Relaxed surfaces of CdNaAs (Pbca)

Miller indices refer to the conventional cell with roughly a = 9.3 Å, b = 7.8 Å, c = 7.5 Å. A slab's termination, or an adsorbate's site, needn't be the most stable one. Unless it was free, the lattice is the bulk crystal's, which may come from another functional.

A (001) slab (16 As, 16 Cd and 16 Na atoms), relaxed in r2SCAN:
48
Lattice="7.7928 0 0 0 9.2918 0 0 0 29.6179" pbc="T T F"
Na 6.022 5.858 7.6
Na 2.126 8.08 7.6
As 3.354 5.752 8.847
As 7.25 8.186 8.847
Cd 0.65 1.309 8.989
Cd 4.546 3.337 8.989
As 3.25 1.111 9.496
As 7.147 3.535 9.496
Cd 0.734 5.916 9.668
Cd 4.63 8.021 9.668
Na 6.15 0.896 11.032
Na 2.254 3.75 11.032
Na 5.57 5.662 11.206
Na 1.674 8.276 11.206
Cd 3.234 1.254 12.378
Cd 7.131 3.392 12.378
As 0.668 5.816 12.605
As 4.565 8.122 12.605
As 0.653 1.184 13.269
As 4.549 3.462 13.269
Cd 3.257 5.911 13.502
Cd 7.153 8.027 13.502
Na 5.493 0.923 14.728
Na 1.596 3.723 14.728
Na 6.196 5.569 14.89
Na 2.3 8.369 14.89
Cd 0.64 1.265 16.116
Cd 4.536 3.381 16.116
As 3.244 5.83 16.349
As 7.14 8.108 16.349
As 3.228 1.17 17.013
As 7.124 3.476 17.013
Cd 0.662 5.9 17.24
Cd 4.559 8.038 17.24
Na 6.119 1.016 18.412
Na 2.223 3.63 18.412
Na 5.539 5.542 18.586
Na 1.643 8.396 18.586
Cd 3.163 1.27 19.95
Cd 7.059 3.376 19.95
As 0.646 5.757 20.121
As 4.542 8.181 20.121
Cd 3.247 5.955 20.629
Cd 7.143 7.983 20.629
As 0.543 1.106 20.771
As 4.439 3.54 20.771
Na 5.667 1.212 22.018
Na 1.771 3.434 22.018

A (001) slab (16 As, 16 Cd and 16 Na atoms), relaxed in r2SCAN:
48
Lattice="7.7928 0 0 0 9.2918 0 0 0 29.8774" pbc="T T F"
Na 5.7 5.774 7.658
Na 1.935 3.532 7.772
As 4.54 8.053 8.941
As 0.527 5.698 9.012
Cd 3.253 0.996 9.082
Cd 6.983 3.376 9.376
Cd 7.188 8.13 9.426
As 4.379 3.428 9.505
As 0.662 1.19 9.628
Cd 3.15 5.935 9.776
Na 5.522 0.73 11.17
Na 1.636 3.791 11.267
Na 6.048 5.934 11.283
Na 2.096 8.215 11.344
Cd 0.655 1.268 12.517
Cd 4.582 3.403 12.457
As 3.248 5.834 12.731
As 7.15 8.164 12.812
As 3.247 1.198 13.37
As 7.141 3.501 13.356
Cd 0.638 5.939 13.651
Cd 4.534 8.056 13.657
Na 2.351 3.768 14.848
Na 6.191 0.953 14.871
Na 5.498 5.599 15.006
Na 1.545 8.414 15.03
Cd 3.258 1.293 16.227
Cd 7.156 3.41 16.221
As 0.65 5.844 16.507
As 4.549 8.147 16.521
As 0.649 1.188 17.147
As 4.539 3.518 17.066
Cd 3.241 5.914 17.36
Cd 7.107 8.049 17.42
Na 1.8 3.569 18.534
Na 5.641 1.288 18.594
Na 2.261 8.437 18.611
Na 6.167 5.376 18.707
Cd 0.746 1.289 20.101
As 3.235 5.836 20.25
As 7.31 8.074 20.373
Cd 4.501 3.484 20.451
Cd 4.707 8.022 20.501
Cd 0.643 5.642 20.795
As 3.369 1.052 20.865
As 7.15 3.408 20.937
Na 1.961 8.177 22.105
Na 5.99 1.128 22.219

A (102) slab (24 As, 24 Cd and 24 Na atoms), relaxed in r2SCAN:
72
Lattice="7.7928 0 0 0 20.0265 0 0 0 25.2989" pbc="T T F"
As 3.236 2.923 8.044
As 0.661 12.936 8.044
Cd 1.04 4.088 8.095
Na 5.865 8.12 8.142
Cd 2.857 14.101 8.095
Na 5.824 18.133 8.142
Cd 4.236 5.306 8.425
Cd 7.454 15.319 8.425
Na 2.094 0.134 8.574
Na 1.802 10.147 8.574
As 6.866 5.337 9.014
As 4.823 15.351 9.014
Na 5.939 2.21 9.192
Na 5.751 12.223 9.192
As 3.188 7.61 9.256
As 0.708 17.623 9.256
Cd 0.608 7.371 10.125
Cd 3.289 17.384 10.125
As 7.096 9.743 10.202
As 4.593 19.756 10.202
Cd 3.167 2.084 10.749
Cd 0.73 12.098 10.749
Na 2.419 5.052 10.853
Cd 4.479 9.325 10.947
Na 1.478 15.065 10.853
Cd 7.21 19.338 10.947
Cd 7.059 3.997 11.511
Na 5.55 6.639 11.501
Cd 4.63 14.01 11.511
Na 6.14 16.652 11.501
As 0.616 1.664 11.58
As 3.281 11.678 11.58
Na 1.536 9.138 12.406
Na 2.361 19.151 12.406
As 4.497 3.791 12.514
As 7.193 13.804 12.514
As 0.6 6.223 12.785
As 3.296 16.236 12.785
Na 5.432 0.875 12.893
Na 6.257 10.889 12.893
As 4.512 8.349 13.719
As 7.177 18.362 13.719
Na 1.653 3.374 13.798
Cd 3.162 6.017 13.788
Na 2.243 13.387 13.798
Cd 0.734 16.03 13.788
Cd 0.583 0.688 14.352
Na 6.315 4.961 14.446
Cd 3.314 10.701 14.352
Na 5.374 14.975 14.446
Cd 7.063 7.929 14.55
Cd 4.626 17.942 14.55
As 3.199 0.27 15.096
As 0.697 10.284 15.096
Cd 4.504 2.642 15.174
Cd 7.185 12.656 15.174
As 7.084 2.403 16.043
As 4.605 12.417 16.043
Na 2.042 7.803 16.107
Na 1.854 17.817 16.107
As 2.97 4.676 16.285
As 0.926 14.689 16.285
Na 5.991 9.88 16.725
Na 5.699 19.893 16.725
Cd 0.339 4.707 16.874
Cd 3.557 14.721 16.874
Na 1.969 1.893 17.157
Cd 4.936 5.926 17.204
Na 1.928 11.907 17.157
Cd 6.753 15.939 17.204
As 7.132 7.091 17.255
As 4.557 17.104 17.255

A (010) slab (16 As, 16 Cd and 16 Na atoms), relaxed in r2SCAN:
48
Lattice="7.4638 0 0 0 9.2918 0 0 0 29.72" pbc="T T F"
Na 0.208 3.879 7.406
Na 3.524 8.525 7.406
As 1.642 1.262 8.233
As 2.09 5.908 8.233
Cd 6.543 1.263 8.704
Cd 4.653 5.909 8.704
Cd 2.454 3.471 9.542
Cd 1.278 8.117 9.542
As 5.306 3.456 9.619
As 5.89 8.101 9.619
Na 3.743 0.977 10.587
Na 7.453 5.623 10.587
Na 0.115 0.788 11.558
Na 3.617 5.434 11.558
As 1.562 3.415 12.242
Cd 6.204 3.375 12.214
Cd 4.991 8.02 12.214
As 2.17 8.061 12.242
Cd 2.45 1.202 13.574
As 5.284 1.162 13.551
Cd 1.282 5.848 13.574
As 5.912 5.808 13.551
Na 3.825 3.627 14.57
Na 7.371 8.273 14.57
Na 0.093 3.627 15.15
Na 3.639 8.273 15.15
Cd 6.182 1.202 16.146
Cd 5.014 5.848 16.146
As 1.552 1.162 16.169
As 2.18 5.808 16.169
Cd 2.472 3.375 17.506
As 5.294 3.415 17.478
Cd 1.259 8.02 17.506
As 5.902 8.061 17.478
Na 3.847 0.788 18.162
Na 7.349 5.434 18.162
Na 0.011 0.977 19.133
Na 3.721 5.623 19.133
As 1.574 3.456 20.101
As 2.158 8.101 20.101
Cd 6.186 3.471 20.178
Cd 5.01 8.117 20.178
Cd 2.811 1.263 21.016
Cd 0.921 5.909 21.016
As 5.374 1.262 21.487
As 5.822 5.908 21.487
Na 3.94 3.879 22.314
Na 7.256 8.525 22.314

A (100) slab (16 As, 16 Cd and 16 Na atoms), relaxed in r2SCAN:
48
Lattice="7.4638 0 0 0 7.7928 0 0 0 31.5453" pbc="T T F"
Na 3.673 5.692 7.481
Na 7.405 5.997 7.481
As 5.101 0.472 7.574
As 1.369 3.425 7.574
Cd 2.517 1.105 7.846
Cd 6.248 2.791 7.846
As 5.206 4.516 9.839
As 1.474 7.173 9.839
Cd 2.346 4.509 9.855
Cd 6.078 7.18 9.855
Na 3.849 1.528 10.352
Na 0.117 2.369 10.352
Na 7.382 5.544 12.033
Na 3.65 6.146 12.033
As 5.953 0.666 12.344
As 2.221 3.23 12.344
Cd 1.328 0.613 12.365
Cd 5.06 3.283 12.365
Cd 1.31 4.544 14.521
Cd 5.041 7.145 14.521
As 5.949 4.57 14.574
As 2.217 7.12 14.574
Na 7.414 1.605 14.837
Na 3.682 2.292 14.837
Na 3.782 5.501 16.708
Na 0.05 6.188 16.708
Cd 2.422 0.647 17.024
As 5.247 0.673 16.971
As 1.515 3.223 16.971
Cd 6.154 3.249 17.024
Cd 2.404 4.509 19.18
As 5.243 4.562 19.201
As 1.511 7.127 19.201
Cd 6.136 7.18 19.18
Na 3.814 1.647 19.512
Na 0.082 2.249 19.512
Na 7.347 5.424 21.193
Na 3.615 6.265 21.193
Cd 1.386 0.613 21.69
As 5.99 0.619 21.706
As 2.258 3.277 21.706
Cd 5.118 3.284 21.69
Cd 1.215 5.001 23.7
Cd 4.947 6.688 23.7
As 6.095 4.368 23.971
As 2.363 7.321 23.971
Na 0.059 1.796 24.065
Na 3.791 2.101 24.065
